Relaxed point defects in Ac3AsSe3 (R3c)

Each is one defect in a periodic cell, named by the atoms that it adds and removes. Nearby atoms may have rearranged, and its site needn't be the most stable one. Unless it was free, the lattice is the bulk crystal's, which may come from another functional.

One Se vacancy (Ac30As10Se29), relaxed in r2SCAN:
69
Lattice="-13.3743 0 0 6.6872 11.5825 0 -13.3743 -7.7217 -13.5486" pbc="T T T"
Ac -12.55 -2.342 -12.857
Ac -15.802 0.448 -12.871
Ac -11.773 1.883 -12.873
Se -17.679 -6.383 -12.609
Se -23.443 -4.665 -12.6
Se -19.065 -0.524 -12.613
As -6.697 3.874 -12.289
Ac -17.629 -3.391 -11.555
Ac -20.886 -6.185 -11.51
Ac -21.647 -1.985 -11.504
Se -16.681 3.056 -11.254
Se -14.461 -4.406 -11.158
Se -9.078 1.345 -11.249
As -13.371 0.007 -10.938
Ac -5.86 1.544 -10.167
Ac -5.099 5.755 -10.154
Ac -9.136 4.311 -10.144
Se -10.983 -2.528 -9.903
Se -16.757 -0.821 -9.896
Se -12.378 3.334 -9.898
As -19.964 -3.884 -9.559
Ac -14.184 -2.287 -8.809
Ac -10.934 0.449 -8.803
Ac -14.974 1.9 -8.804
Se -7.698 -0.529 -8.556
Se -15.758 5.201 -8.554
As -6.689 3.863 -8.23
Ac -9.104 -3.426 -7.455
Ac -18.482 -1.929 -7.448
Ac -12.497 5.391 -7.447
Se -4.301 1.339 -7.194
Se -10.071 3.063 -7.186
Se -5.697 7.196 -7.197
As -13.375 0.004 -6.864
Ac -7.532 1.54 -6.093
Ac -4.253 4.304 -6.098
Ac -8.3 5.738 -6.118
Se -15.791 -2.606 -5.924
Se -9.988 -0.814 -5.835
Se -14.359 3.34 -5.845
As 0.01 7.726 -5.523
Ac -12.541 -2.333 -4.748
Ac -15.809 0.417 -4.749
Ac -11.776 1.885 -4.744
Se -5.685 -0.522 -4.478
Se -10.986 5.193 -4.475
Se -3.379 6.917 -4.487
As -6.697 3.876 -4.175
Ac -0.826 5.391 -3.393
Ac 2.434 8.161 -3.394
Ac -1.595 9.605 -3.389
Se -9.074 1.333 -3.123
Se -3.302 3.048 -3.139
Se -7.691 7.202 -3.133
As -13.379 -0.002 -2.811
Ac -5.855 1.536 -2.034
Ac -9.127 4.307 -2.031
Ac -5.089 5.752 -2.04
Se -3.386 -0.805 -1.773
Se -12.378 3.329 -1.764
Se -4.298 9.053 -1.773
As 0.007 7.717 -1.454
Ac -10.945 0.444 -0.673
Ac -1.607 1.886 -0.675
Ac -7.525 9.256 -0.679
Se -2.37 5.187 -0.427
Se 3.381 6.91 -0.398
Se -0.996 11.056 -0.411
As -6.693 3.867 -0.106
